Relaxed structures from a DFT study of an adatom of Sc on free-standing monolayer 2H-WS2

They can include metastable forms and reference structures, such as a clean host or a free molecule. Learned potentials proposed many of the starting structures, and made any amorphous part.

A slab (S72ScW36, net moment 3 μB), relaxed in HSE06:
109
Lattice="18.9535 0 0 -9.4768 16.4142 0 0 0 19" pbc="T T F"
S 0.001 1.814 7.075
S 3.162 1.825 7.054
S 6.317 1.825 7.056
S 9.478 1.824 7.053
S 12.638 1.825 7.056
S 15.793 1.825 7.054
S -1.58 4.557 7.06
S 1.58 4.557 7.06
S 4.74 4.557 7.056
S 7.898 4.559 7.052
S 11.057 4.559 7.052
S 14.215 4.557 7.056
S -3.159 7.295 7.055
S 0 7.291 7.058
S 3.159 7.294 7.055
S 6.318 7.294 7.053
S 9.477 7.294 7.052
S 12.636 7.295 7.053
S -4.739 10.031 7.055
S -1.58 10.031 7.055
S 1.58 10.031 7.055
S 4.739 10.031 7.054
S 7.9 10.03 7.056
S 11.054 10.031 7.056
S -6.32 12.767 7.06
S -3.162 12.769 7.058
S 0 12.767 7.055
S 3.163 12.769 7.057
S 6.321 12.767 7.06
S 9.477 12.763 7.054
S -7.905 15.507 7.075
S -4.74 15.504 7.06
S -1.58 15.502 7.055
S 1.581 15.502 7.055
S 4.741 15.504 7.06
S 7.906 15.507 7.075
W 0 0 8.639
W 3.163 0.013 8.621
W 6.321 0.002 8.614
W 9.477 0.001 8.612
W 12.634 0.002 8.614
W 15.791 0.013 8.62
W 1.594 2.732 8.62
W 4.739 2.736 8.617
W 7.9 2.737 8.612
W 11.055 2.737 8.612
W 14.216 2.736 8.617
W 17.361 2.733 8.62
W -3.162 5.473 8.614
W 0 5.468 8.618
W 3.162 5.472 8.614
W 6.32 5.472 8.612
W 9.477 5.471 8.61
W 12.634 5.472 8.612
W -4.739 8.207 8.612
W -1.58 8.207 8.613
W 1.58 8.207 8.613
W 4.739 8.206 8.612
W 7.898 8.204 8.612
W 11.056 8.205 8.612
W -3.159 10.943 8.614
W 0 10.943 8.613
W 3.159 10.943 8.613
W 6.318 10.939 8.614
W 9.476 10.942 8.617
W 12.635 10.939 8.614
W -4.741 13.68 8.619
W -1.579 13.678 8.614
W 1.58 13.679 8.613
W 4.742 13.68 8.618
W 7.907 13.668 8.62
W 11.047 13.668 8.621
S 0 1.842 10.213
S 3.165 1.827 10.19
S 6.323 1.826 10.173
S 9.478 1.824 10.171
S 12.632 1.826 10.172
S 15.79 1.827 10.19
S -1.585 4.565 10.176
S 1.586 4.565 10.176
S 4.743 4.562 10.173
S 7.899 4.56 10.17
S 11.055 4.56 10.17
S 14.211 4.562 10.172
S -3.16 7.297 10.171
S 0 7.296 10.172
S 3.16 7.296 10.171
S 6.319 7.294 10.171
S 9.477 7.293 10.17
S 12.635 7.295 10.171
S -4.738 10.029 10.171
S -1.579 10.031 10.171
S 1.579 10.031 10.171
S 4.738 10.029 10.171
S 7.897 10.025 10.172
S 11.056 10.026 10.172
S -6.316 12.758 10.176
S -3.158 12.766 10.172
S 0 12.766 10.171
S 3.159 12.766 10.172
S 6.316 12.758 10.176
S 9.477 12.76 10.19
S -7.881 15.493 10.212
S -4.73 15.504 10.176
S -1.577 15.503 10.171
S 1.578 15.503 10.171
S 4.731 15.504 10.176
S 7.882 15.493 10.212
Sc -0.001 0.001 11.948

A slab (S72ScW36, net moment 1 μB), relaxed in HSE06:
109
Lattice="18.9535 0 0 -9.4768 16.4142 0 0 0 19" pbc="T T F"
S 3.16 1.819 7.3
S 6.319 1.819 7.276
S 9.484 1.819 7.279
S 12.649 1.817 7.313
S 1.575 4.564 7.299
S 4.738 4.559 7.269
S 7.902 4.556 7.265
S 11.065 4.555 7.278
S 14.226 4.553 7.312
S -3.156 7.282 7.296
S -0.005 7.284 7.292
S 3.156 7.298 7.272
S 6.319 7.296 7.263
S 9.482 7.295 7.266
S 12.643 7.293 7.281
S -4.74 10.033 7.284
S -1.582 10.028 7.285
S 1.577 10.033 7.279
S 4.737 10.036 7.274
S 7.899 10.034 7.274
S 11.06 10.033 7.28
S -6.333 12.779 7.297
S -3.167 12.77 7.287
S 0.002 12.77 7.285
S 3.169 12.778 7.296
S 6.317 12.774 7.307
S 9.479 12.769 7.308
S -4.757 15.507 7.293
S -1.581 15.501 7.282
S 1.593 15.506 7.298
S 0.013 1.839 7.358
S 15.813 1.808 7.404
S -1.581 4.513 7.354
S -7.959 15.532 7.362
S 4.776 15.522 7.358
S 7.89 15.501 7.385
W 6.316 -0.001 8.841
W 4.752 2.743 8.839
W 7.9 2.736 8.828
W 11.051 2.737 8.846
W 3.17 5.481 8.837
W 6.322 5.473 8.822
W 9.477 5.472 8.826
W 12.632 5.476 8.847
W -4.737 8.21 8.845
W -1.579 8.208 8.849
W 1.58 8.209 8.838
W 4.74 8.207 8.825
W 7.899 8.203 8.824
W 11.058 8.205 8.831
W -6.317 10.945 8.845
W -3.161 10.944 8.842
W -0.002 10.944 8.839
W 3.157 10.941 8.84
W 6.316 10.931 8.841
W 9.478 10.929 8.845
W -1.582 13.679 8.841
W -0.003 16.412 8.843
W 3.162 0.011 8.867
W 12.629 0.001 8.879
W 18.885 0.064 8.92
W -1.54 2.703 8.94
W 1.623 2.764 8.876
W 14.184 2.756 8.891
W 0.008 5.477 8.869
W 15.788 5.477 8.875
W 7.899 13.629 8.887
W -4.744 13.682 8.851
W 1.578 13.677 8.851
W 4.737 13.67 8.878
W 11.048 13.665 8.873
W 6.34 16.399 8.959
S 3.209 1.834 10.421
S 6.33 1.828 10.393
S 9.466 1.826 10.396
S 12.593 1.829 10.432
S -1.573 4.582 10.441
S 1.612 4.601 10.422
S 4.756 4.57 10.391
S 7.898 4.562 10.382
S 11.043 4.567 10.397
S 14.191 4.596 10.432
S -3.16 7.313 10.416
S 0.006 7.311 10.41
S 3.169 7.305 10.39
S 6.321 7.293 10.38
S 9.474 7.292 10.384
S 12.629 7.304 10.398
S -4.738 10.034 10.403
S -1.58 10.036 10.401
S 1.578 10.031 10.396
S 4.735 10.017 10.392
S 7.896 10.009 10.395
S 11.06 10.017 10.397
S 6.3 12.717 10.428
S 9.495 12.717 10.43
S -6.311 12.761 10.417
S -3.159 12.767 10.401
S -0.006 12.764 10.401
S 3.145 12.751 10.414
S -7.91 15.513 10.423
S -4.732 15.502 10.412
S -1.584 15.502 10.4
S 1.559 15.495 10.416
S 4.707 15.481 10.456
S 0.157 1.945 10.587
S 15.658 1.893 10.594
S 7.85 15.297 10.621
Sc 17.419 0.887 11.737

A slab (S72ScW36, charge -1), relaxed in r2SCAN+rVV10:
109
Lattice="19.0199 0 0 -9.5099 16.4717 0 0 0 19" pbc="T T F"
S 3.164 1.823 7.309
S 6.337 1.824 7.282
S 9.513 1.824 7.283
S 12.686 1.823 7.31
S 1.577 4.573 7.309
S 4.75 4.572 7.276
S 7.925 4.571 7.268
S 11.099 4.572 7.277
S 14.273 4.573 7.311
S -3.166 7.305 7.3
S -0.005 7.306 7.299
S 3.164 7.32 7.283
S 6.337 7.322 7.269
S 9.512 7.322 7.269
S 12.686 7.32 7.284
S -4.754 10.066 7.289
S -1.585 10.06 7.293
S 1.583 10.066 7.289
S 4.752 10.071 7.284
S 7.925 10.07 7.278
S 11.098 10.07 7.285
S -6.351 12.821 7.3
S -3.175 12.812 7.293
S 0.004 12.813 7.293
S 3.181 12.822 7.3
S 6.338 12.819 7.312
S 9.512 12.818 7.312
S -4.771 15.558 7.298
S -1.585 15.553 7.288
S 1.601 15.559 7.299
S 0.012 1.836 7.361
S 15.838 1.835 7.364
S -1.586 4.511 7.362
S 7.925 15.543 7.366
S -7.981 15.585 7.362
S 4.81 15.586 7.363
W 7.925 2.744 8.836
W 6.342 5.491 8.831
W 9.507 5.491 8.832
W 4.755 8.235 8.837
W 7.925 8.231 8.832
W 11.094 8.235 8.838
W 3.177 0.006 8.878
W 12.672 0.007 8.879
W 15.926 0.044 8.929
W 18.944 0.046 8.928
W 4.762 2.748 8.85
W 11.087 2.748 8.851
W 17.437 2.654 8.927
W 1.626 2.769 8.893
W 14.224 2.769 8.894
W 0.01 5.493 8.878
W 3.177 5.494 8.851
W 12.672 5.494 8.852
W 15.839 5.493 8.88
W -4.752 8.236 8.853
W -1.585 8.233 8.861
W 1.581 8.236 8.852
W -6.337 10.982 8.854
W -3.17 10.981 8.853
W -0.001 10.981 8.852
W 3.167 10.982 8.853
W 6.34 10.972 8.852
W 9.51 10.972 8.853
W -4.757 13.726 8.861
W -1.585 13.724 8.852
W 1.587 13.727 8.861
W 4.758 13.714 8.88
W 7.926 13.677 8.896
W 11.092 13.714 8.88
W -3.171 16.467 8.851
W 0 16.467 8.852
S 3.216 1.833 10.44
S 6.351 1.832 10.406
S 9.498 1.832 10.407
S 12.633 1.833 10.441
S -1.585 4.559 10.436
S 1.611 4.613 10.441
S 4.771 4.584 10.408
S 7.924 4.577 10.393
S 11.078 4.583 10.409
S 14.238 4.613 10.442
S -3.172 7.331 10.43
S 0.002 7.331 10.429
S 3.178 7.328 10.407
S 6.342 7.318 10.394
S 9.507 7.318 10.395
S 12.672 7.328 10.408
S 7.924 10.046 10.41
S -4.754 10.066 10.416
S -1.585 10.068 10.417
S 1.583 10.066 10.416
S 4.752 10.054 10.408
S 11.098 10.054 10.409
S -6.331 12.803 10.431
S -3.168 12.809 10.417
S -0.002 12.809 10.416
S 3.161 12.803 10.43
S 6.32 12.768 10.443
S 9.53 12.768 10.443
S -7.938 15.563 10.437
S -4.745 15.552 10.429
S -1.585 15.554 10.415
S 1.574 15.552 10.429
S 4.768 15.563 10.438
S 0.17 1.927 10.642
S 15.68 1.927 10.645
S 7.926 15.357 10.648
Sc 17.434 0.913 11.732

A slab (S72ScW36, charge -1, net moment 4 μB), relaxed in r2SCAN+rVV10:
109
Lattice="19.0199 0 0 -9.5099 16.4717 0 0 0 19" pbc="T T F"
S 3.172 1.83 7.046
S 6.34 1.828 7.049
S 9.511 1.829 7.047
S 12.68 1.829 7.049
S 15.848 1.828 7.046
S -1.587 4.575 7.049
S 1.588 4.575 7.049
S 4.757 4.573 7.049
S 7.925 4.574 7.046
S 11.095 4.573 7.046
S 14.265 4.573 7.048
S -3.17 7.318 7.048
S 3.17 7.319 7.048
S 6.341 7.318 7.047
S 9.511 7.319 7.046
S 12.68 7.319 7.047
S -4.754 10.065 7.048
S -1.585 10.065 7.048
S 1.585 10.064 7.048
S 4.756 10.064 7.048
S 7.926 10.064 7.049
S 11.095 10.063 7.049
S -6.34 12.807 7.05
S 0.001 12.809 7.049
S 9.511 12.807 7.047
S -1.585 15.554 7.048
S 1.585 15.554 7.048
S 4.753 15.556 7.049
S 0.001 1.827 7.063
S 0.001 7.316 7.051
S -3.172 12.81 7.052
S 3.172 12.811 7.051
S 6.34 12.806 7.05
S -7.926 15.554 7.063
S -4.752 15.556 7.05
S 7.926 15.556 7.063
W 3.18 0.006 8.613
W 6.344 -0.001 8.61
W 9.51 -0.002 8.608
W 12.677 -0.001 8.609
W 15.84 0.005 8.613
W 1.597 2.749 8.613
W 4.757 2.744 8.61
W 7.926 2.744 8.607
W 11.094 2.744 8.607
W 14.264 2.744 8.61
W 17.423 2.747 8.612
W 0.001 5.485 8.611
W 3.173 5.491 8.609
W 6.342 5.489 8.607
W 9.51 5.488 8.606
W 12.679 5.489 8.607
W 15.848 5.49 8.609
W -4.755 8.234 8.608
W -1.585 8.235 8.609
W 1.586 8.235 8.609
W 4.756 8.233 8.608
W 7.926 8.232 8.608
W 11.095 8.232 8.608
W -6.339 10.976 8.61
W -3.169 10.978 8.609
W 0 10.979 8.609
W 3.17 10.978 8.609
W 6.34 10.976 8.61
W 9.51 10.978 8.61
W -4.758 13.725 8.613
W -1.584 13.724 8.61
W 1.585 13.724 8.609
W 4.758 13.727 8.612
W 7.928 13.712 8.614
W 11.094 13.712 8.614
W -9.51 16.469 8.615
S 0.001 1.845 10.192
S 3.174 1.831 10.181
S 6.344 1.829 10.17
S 9.511 1.83 10.168
S 12.676 1.83 10.169
S 15.846 1.83 10.18
S -1.591 4.581 10.174
S 1.591 4.58 10.175
S 4.759 4.576 10.169
S 7.926 4.574 10.168
S 11.094 4.574 10.168
S 14.262 4.576 10.169
S -3.17 7.319 10.169
S 0.001 7.319 10.169
S 3.171 7.32 10.169
S 6.341 7.317 10.168
S 9.511 7.317 10.168
S 12.679 7.318 10.168
S -4.753 10.062 10.169
S -1.584 10.064 10.17
S 1.585 10.064 10.17
S 4.755 10.062 10.169
S 7.925 10.06 10.17
S 11.096 10.059 10.17
S -6.336 12.8 10.176
S -3.169 12.809 10.169
S 0.001 12.809 10.17
S 3.17 12.809 10.169
S 6.337 12.8 10.175
S 9.511 12.804 10.181
S -7.911 15.546 10.193
S 7.91 15.547 10.193
S -4.745 15.556 10.175
S -1.583 15.555 10.17
S 1.584 15.554 10.169
S 4.746 15.556 10.175
Sc 0 0 11.954

A slab (S72ScW36, charge -1, net moment 2 μB), relaxed in r2SCAN+rVV10:
109
Lattice="19.0199 0 0 -9.5099 16.4717 0 0 0 19" pbc="T T F"
S 3.166 1.825 7.229
S 6.339 1.823 7.203
S 9.515 1.823 7.206
S 12.693 1.823 7.237
S 1.579 4.574 7.228
S 4.753 4.574 7.194
S 7.927 4.572 7.19
S 11.102 4.572 7.204
S 14.274 4.572 7.238
S -3.164 7.303 7.231
S -0.008 7.299 7.23
S 3.164 7.323 7.202
S 6.339 7.322 7.189
S 9.515 7.322 7.192
S 12.688 7.321 7.211
S -4.753 10.067 7.218
S -1.587 10.06 7.222
S 1.581 10.066 7.214
S 4.752 10.073 7.205
S 7.927 10.071 7.202
S 11.101 10.071 7.21
S -6.353 12.825 7.231
S -3.177 12.813 7.222
S 0.003 12.813 7.22
S 3.182 12.824 7.231
S 6.342 12.823 7.235
S 9.513 12.817 7.237
S -4.779 15.56 7.23
S -1.588 15.552 7.215
S 1.601 15.559 7.232
S 0.006 1.835 7.279
S 15.868 1.815 7.327
S -1.589 4.503 7.305
S -7.996 15.591 7.308
S 4.797 15.58 7.293
S 7.92 15.575 7.321
W 3.169 0.013 8.809
W 6.337 -0.001 8.777
W 12.677 0.005 8.816
W 7.925 2.746 8.759
W 11.089 2.746 8.775
W 1.616 2.764 8.799
W 4.768 2.751 8.769
W 14.235 2.768 8.811
W 0.011 5.484 8.809
W 3.182 5.498 8.769
W 6.344 5.492 8.751
W 9.507 5.492 8.755
W 12.673 5.496 8.778
W 15.836 5.493 8.814
W -4.75 8.237 8.782
W -1.586 8.232 8.791
W 1.584 8.234 8.776
W 4.757 8.235 8.758
W 7.926 8.231 8.754
W 11.095 8.235 8.764
W -6.337 10.984 8.782
W -3.17 10.981 8.782
W -0.002 10.981 8.78
W 3.168 10.979 8.777
W 6.339 10.973 8.774
W 9.512 10.969 8.777
W -4.76 13.727 8.791
W -1.586 13.724 8.78
W 1.584 13.725 8.79
W 4.76 13.72 8.815
W 7.931 13.686 8.808
W 11.088 13.71 8.813
W -0.003 16.469 8.778
W 15.866 0.001 8.907
W 18.953 0.082 8.891
W 17.478 2.664 8.894
S 6.35 1.835 10.331
S 9.499 1.834 10.332
S 4.772 4.585 10.326
S 7.924 4.579 10.317
S 11.078 4.584 10.331
S 3.181 7.327 10.33
S 6.343 7.317 10.316
S 9.505 7.317 10.32
S 12.671 7.328 10.337
S 7.924 10.045 10.33
S -4.754 10.066 10.346
S -1.584 10.068 10.346
S 1.585 10.063 10.339
S 4.754 10.053 10.331
S 11.097 10.053 10.337
S -3.168 12.81 10.346
S -0.005 12.808 10.346
S -1.589 15.557 10.34
S 3.214 1.846 10.361
S 12.64 1.842 10.368
S -1.582 4.578 10.388
S 1.622 4.607 10.361
S 14.234 4.607 10.37
S -3.172 7.334 10.362
S 0.007 7.327 10.353
S -6.332 12.803 10.362
S 3.16 12.796 10.355
S 6.332 12.768 10.367
S 9.522 12.766 10.369
S 4.722 15.536 10.408
S -7.93 15.561 10.383
S -4.749 15.558 10.354
S 1.567 15.553 10.356
S 15.708 1.884 10.542
S 7.892 15.397 10.549
S 0.158 1.93 10.565
Sc 17.459 0.922 11.811

A slab (S72ScW36, charge -1), relaxed in HSE06:
109
Lattice="18.9535 0 0 -9.4768 16.4142 0 0 0 19" pbc="T T F"
S 3.154 1.821 7.32
S 6.315 1.82 7.295
S 9.479 1.82 7.295
S 12.641 1.821 7.32
S 1.574 4.555 7.321
S 4.736 4.557 7.291
S 7.897 4.557 7.286
S 11.059 4.557 7.29
S 14.221 4.555 7.32
S -3.155 7.28 7.304
S -0.003 7.28 7.304
S 3.155 7.294 7.294
S 6.316 7.295 7.285
S 9.478 7.295 7.285
S 12.64 7.294 7.293
S -4.738 10.031 7.294
S -1.579 10.025 7.296
S 1.579 10.031 7.295
S 4.737 10.034 7.293
S 7.897 10.033 7.289
S 11.058 10.034 7.293
S -6.328 12.777 7.303
S -3.163 12.769 7.297
S 0.004 12.769 7.297
S 3.17 12.777 7.303
S 6.318 12.773 7.318
S 9.477 12.773 7.318
S -4.753 15.507 7.304
S -1.579 15.502 7.295
S 1.594 15.507 7.304
S 0.013 1.832 7.364
S 15.782 1.831 7.364
S -1.579 4.494 7.367
S -7.954 15.535 7.367
S 4.795 15.536 7.367
S 7.897 15.486 7.361
W 7.897 2.735 8.847
W 6.32 5.472 8.844
W 9.475 5.472 8.843
W 4.738 8.207 8.846
W 7.897 8.204 8.843
W 11.057 8.207 8.845
W 3.167 0.009 8.879
W 12.627 0.009 8.879
W 15.879 0.047 8.921
W 18.869 0.047 8.921
W 17.375 2.64 8.922
W 4.747 2.74 8.859
W 11.048 2.74 8.858
W 1.618 2.757 8.901
W 14.177 2.757 8.901
W 0.012 5.473 8.879
W 3.167 5.476 8.859
W 12.628 5.476 8.858
W 15.783 5.473 8.879
W -4.735 8.208 8.854
W -1.579 8.204 8.86
W 1.576 8.208 8.855
W -6.315 10.945 8.854
W -3.158 10.943 8.851
W 0 10.943 8.852
W 3.156 10.945 8.854
W 6.318 10.933 8.857
W 9.477 10.933 8.857
W 7.898 13.634 8.899
W -4.741 13.68 8.859
W -1.579 13.678 8.852
W 1.582 13.68 8.859
W 4.742 13.667 8.877
W 11.053 13.667 8.877
W -3.159 16.41 8.856
W 0.001 16.41 8.855
S 3.205 1.825 10.44
S 6.329 1.823 10.41
S 9.467 1.824 10.409
S 12.59 1.825 10.44
S -1.579 4.54 10.426
S 1.604 4.598 10.44
S 4.753 4.567 10.413
S 7.898 4.561 10.401
S 11.042 4.567 10.413
S 14.191 4.598 10.439
S -3.159 7.305 10.425
S 0 7.305 10.425
S 3.165 7.304 10.409
S 6.32 7.295 10.4
S 9.476 7.294 10.4
S 12.63 7.304 10.408
S -4.736 10.032 10.411
S -1.579 10.033 10.41
S 1.577 10.032 10.412
S 4.734 10.022 10.408
S 7.898 10.015 10.411
S 11.061 10.022 10.408
S 6.296 12.726 10.438
S 9.498 12.726 10.438
S -6.31 12.761 10.424
S -3.157 12.765 10.41
S -0.002 12.765 10.41
S 3.151 12.761 10.424
S -7.915 15.511 10.424
S -4.73 15.497 10.425
S -1.579 15.499 10.412
S 1.571 15.497 10.425
S 4.756 15.511 10.424
S 0.177 1.926 10.659
S 15.616 1.927 10.661
S 7.897 15.299 10.655
Sc 17.374 0.914 11.715

A slab (S72ScW36, charge -1, net moment 2 μB), relaxed in HSE06:
109
Lattice="18.9535 0 0 -9.4768 16.4142 0 0 0 19" pbc="T T F"
S 3.154 1.819 7.245
S 6.318 1.817 7.218
S 9.483 1.817 7.221
S 1.574 4.558 7.244
S 4.737 4.558 7.21
S 7.9 4.556 7.205
S 11.064 4.556 7.219
S -3.153 7.278 7.246
S -0.008 7.274 7.244
S 3.154 7.298 7.217
S 6.318 7.297 7.204
S 9.483 7.297 7.208
S 12.645 7.296 7.226
S -4.736 10.033 7.233
S -1.581 10.025 7.236
S 1.576 10.032 7.228
S 4.736 10.038 7.219
S 7.899 10.036 7.217
S 11.063 10.036 7.225
S -6.332 12.781 7.246
S -3.166 12.769 7.237
S 0.004 12.769 7.235
S 3.173 12.781 7.247
S -4.764 15.507 7.244
S -1.581 15.499 7.229
S 1.598 15.506 7.248
S 0.008 1.833 7.286
S 12.652 1.818 7.255
S -1.583 4.484 7.324
S 14.225 4.557 7.254
S 6.322 12.781 7.253
S 9.48 12.771 7.252
S -7.976 15.54 7.329
S 4.785 15.529 7.314
S 7.894 15.524 7.343
S 15.82 1.807 7.351
W 3.158 0.015 8.819
W 6.314 -0.001 8.786
W 9.474 -0.001 8.788
W 12.633 0.006 8.829
W 4.752 2.743 8.78
W 7.899 2.736 8.77
W 11.05 2.737 8.787
W 1.608 2.753 8.811
W 14.187 2.762 8.825
W 0.012 5.466 8.819
W 3.172 5.48 8.779
W 6.322 5.473 8.762
W 9.475 5.472 8.766
W 12.629 5.478 8.789
W 15.778 5.475 8.826
W -4.734 8.209 8.793
W -1.579 8.204 8.801
W 1.579 8.206 8.785
W 4.74 8.207 8.768
W 7.898 8.203 8.765
W 11.057 8.206 8.775
W -6.314 10.946 8.793
W -3.159 10.943 8.792
W -0.001 10.943 8.789
W 3.158 10.941 8.787
W 6.317 10.934 8.784
W 9.479 10.93 8.788
W 7.908 13.637 8.822
W -4.743 13.681 8.801
W -1.58 13.678 8.79
W 1.58 13.678 8.8
W 4.744 13.673 8.828
W 11.047 13.659 8.824
W 15.813 -0.001 8.928
W 18.88 0.1 8.905
W -1.523 2.65 8.909
S 6.329 1.829 10.336
S 9.466 1.828 10.338
S 4.756 4.57 10.331
S 7.897 4.563 10.322
S 11.04 4.568 10.337
S 3.17 7.302 10.335
S 6.321 7.292 10.322
S 9.473 7.292 10.325
S 12.627 7.303 10.342
S 1.58 10.028 10.344
S 4.738 10.018 10.337
S 7.897 10.01 10.336
S 11.06 10.018 10.342
S -1.583 15.504 10.345
S 3.205 1.84 10.366
S 12.596 1.838 10.375
S -1.575 4.564 10.392
S 1.618 4.592 10.366
S 14.183 4.594 10.377
S -3.16 7.309 10.367
S 0.008 7.302 10.359
S -4.737 10.032 10.351
S -1.578 10.034 10.351
S 6.312 12.721 10.373
S 9.49 12.717 10.377
S -6.31 12.759 10.367
S -3.157 12.767 10.351
S -0.004 12.764 10.35
S 3.149 12.751 10.361
S -7.906 15.51 10.384
S -4.733 15.505 10.36
S 1.561 15.499 10.363
S 4.704 15.481 10.417
S 0.164 1.932 10.592
S 15.644 1.882 10.568
S 7.858 15.326 10.583
Sc 17.393 0.912 11.796

A slab (S72ScW36, charge -1), relaxed in HSE06:
109
Lattice="18.9535 0 0 -9.4768 16.4142 0 0 0 19" pbc="T T F"
S 3.153 1.82 7.324
S 6.315 1.82 7.295
S 9.48 1.82 7.294
S 12.645 1.821 7.323
S 1.574 4.555 7.324
S 4.734 4.557 7.292
S 7.897 4.557 7.283
S 11.06 4.557 7.289
S 14.222 4.555 7.323
S -3.155 7.279 7.307
S -0.004 7.279 7.307
S 3.154 7.294 7.295
S 6.315 7.296 7.283
S 9.479 7.296 7.282
S 12.642 7.295 7.293
S -4.737 10.031 7.295
S -1.579 10.025 7.298
S 1.579 10.031 7.296
S 4.737 10.035 7.294
S 7.898 10.035 7.289
S 11.059 10.036 7.293
S -6.329 12.778 7.306
S -3.163 12.769 7.298
S 0.005 12.769 7.298
S 3.171 12.778 7.306
S 6.32 12.775 7.322
S 9.477 12.774 7.321
S -4.753 15.507 7.306
S -1.579 15.502 7.296
S 1.596 15.507 7.306
S 0.019 1.835 7.361
S 15.786 1.829 7.375
S -1.582 4.493 7.372
S -7.955 15.534 7.371
S 4.796 15.536 7.372
S 7.897 15.489 7.37
W 7.898 2.735 8.845
W 6.32 5.472 8.842
W 9.475 5.473 8.841
W 4.738 8.207 8.845
W 7.898 8.204 8.841
W 11.057 8.207 8.843
W 3.167 0.008 8.881
W 12.628 0.01 8.883
W 15.877 0.043 8.93
W 18.872 0.056 8.923
W 17.386 2.638 8.926
W 4.747 2.74 8.861
W 11.049 2.74 8.858
W 1.618 2.757 8.906
W 14.178 2.76 8.906
W 0.011 5.473 8.882
W 3.167 5.476 8.861
W 12.628 5.476 8.858
W 15.781 5.474 8.884
W -4.734 8.209 8.856
W -1.579 8.204 8.862
W 1.576 8.208 8.857
W -6.314 10.945 8.855
W -3.158 10.943 8.853
W 0 10.943 8.853
W 3.157 10.945 8.856
W 6.318 10.934 8.858
W 9.478 10.933 8.858
W 7.901 13.634 8.904
W -4.74 13.68 8.862
W -1.579 13.678 8.853
W 1.582 13.68 8.862
W 4.743 13.668 8.881
W 11.052 13.665 8.882
W -3.159 16.41 8.857
W 0.001 16.411 8.856
S 3.207 1.824 10.443
S 6.33 1.824 10.41
S 9.467 1.825 10.409
S 12.588 1.827 10.442
S -1.579 4.54 10.429
S 1.604 4.6 10.443
S 4.754 4.568 10.414
S 7.898 4.562 10.399
S 11.041 4.569 10.411
S 14.188 4.601 10.443
S -3.16 7.307 10.428
S 0.001 7.305 10.427
S 3.166 7.305 10.41
S 6.32 7.295 10.399
S 9.475 7.294 10.398
S 12.629 7.305 10.408
S -4.736 10.032 10.413
S -1.579 10.034 10.412
S 1.578 10.032 10.413
S 4.735 10.022 10.409
S 7.898 10.013 10.411
S 11.062 10.02 10.408
S 6.298 12.725 10.441
S 9.5 12.723 10.442
S -6.308 12.76 10.427
S -3.156 12.765 10.412
S -0.002 12.765 10.412
S 3.151 12.761 10.427
S -7.915 15.512 10.427
S -4.729 15.497 10.427
S -1.579 15.5 10.413
S 1.57 15.498 10.427
S 4.752 15.51 10.431
S 0.169 1.922 10.649
S 15.606 1.93 10.68
S 7.895 15.294 10.666
Sc 17.363 0.91 11.718

A slab (S72ScW36, charge -2, net moment 1 μB), relaxed in r2SCAN+rVV10:
109
Lattice="19.0199 0 0 -9.5099 16.4717 0 0 0 19" pbc="T T F"
S 3.16 1.824 7.246
S 6.337 1.823 7.218
S 9.513 1.823 7.218
S 12.689 1.824 7.246
S 1.575 4.569 7.246
S 4.75 4.572 7.211
S 7.925 4.571 7.203
S 11.099 4.572 7.211
S 14.274 4.569 7.246
S -3.163 7.302 7.237
S -0.007 7.302 7.237
S 3.162 7.32 7.218
S 6.337 7.322 7.203
S 9.513 7.322 7.203
S 12.687 7.32 7.219
S -4.752 10.067 7.226
S -1.585 10.059 7.23
S 1.582 10.067 7.225
S 4.751 10.072 7.218
S 7.925 10.071 7.211
S 11.099 10.072 7.219
S -6.352 12.825 7.237
S -3.175 12.813 7.23
S 0.005 12.814 7.23
S 3.182 12.826 7.237
S 6.34 12.822 7.246
S 9.51 12.821 7.246
S -4.774 15.559 7.237
S -1.585 15.553 7.225
S 1.604 15.559 7.237
S 0.005 1.832 7.298
S 15.845 1.832 7.3
S -1.586 4.493 7.318
S -7.996 15.596 7.318
S 4.825 15.597 7.318
S 7.925 15.55 7.299
W 3.179 0.011 8.819
W 12.671 0.012 8.82
W 4.762 2.748 8.785
W 7.925 2.745 8.772
W 11.088 2.748 8.786
W 1.62 2.764 8.824
W 14.23 2.765 8.824
W 0.014 5.491 8.819
W 3.176 5.494 8.785
W 6.344 5.492 8.765
W 9.505 5.493 8.766
W 12.674 5.494 8.786
W 15.835 5.491 8.82
W -4.75 8.236 8.789
W -1.585 8.232 8.799
W 1.58 8.236 8.788
W 4.756 8.235 8.772
W 7.925 8.23 8.766
W 11.094 8.235 8.772
W -6.337 10.984 8.789
W -3.168 10.982 8.789
W -0.002 10.982 8.789
W 3.167 10.984 8.789
W 6.339 10.973 8.785
W 9.511 10.973 8.786
W -4.757 13.727 8.799
W -1.585 13.723 8.789
W 1.588 13.727 8.799
W 4.761 13.713 8.82
W 7.926 13.685 8.824
W 11.089 13.712 8.819
W -3.172 16.466 8.788
W 0.002 16.467 8.789
W 15.951 0.057 8.892
W 18.919 0.058 8.891
W 17.436 2.628 8.892
S 6.35 1.833 10.343
S 9.499 1.833 10.343
S 4.771 4.584 10.342
S 7.925 4.578 10.329
S 11.078 4.584 10.342
S 3.178 7.327 10.343
S 6.343 7.318 10.329
S 9.506 7.318 10.329
S 12.672 7.327 10.343
S 7.925 10.046 10.342
S 4.753 10.055 10.343
S 11.097 10.055 10.343
S 3.214 1.837 10.378
S 12.636 1.837 10.378
S -1.585 4.559 10.383
S 1.613 4.609 10.377
S 14.236 4.609 10.378
S -3.173 7.331 10.368
S 0.003 7.33 10.368
S -4.754 10.066 10.351
S -1.585 10.067 10.354
S 1.584 10.066 10.351
S -6.332 12.803 10.368
S -3.168 12.81 10.354
S -0.002 12.81 10.354
S 3.162 12.803 10.368
S 6.325 12.769 10.378
S 9.526 12.769 10.378
S -7.939 15.564 10.382
S -4.744 15.553 10.368
S -1.585 15.554 10.351
S 1.574 15.553 10.368
S 4.769 15.564 10.383
S 0.161 1.922 10.598
S 15.688 1.923 10.6
S 7.926 15.369 10.599
Sc 17.434 0.915 11.797
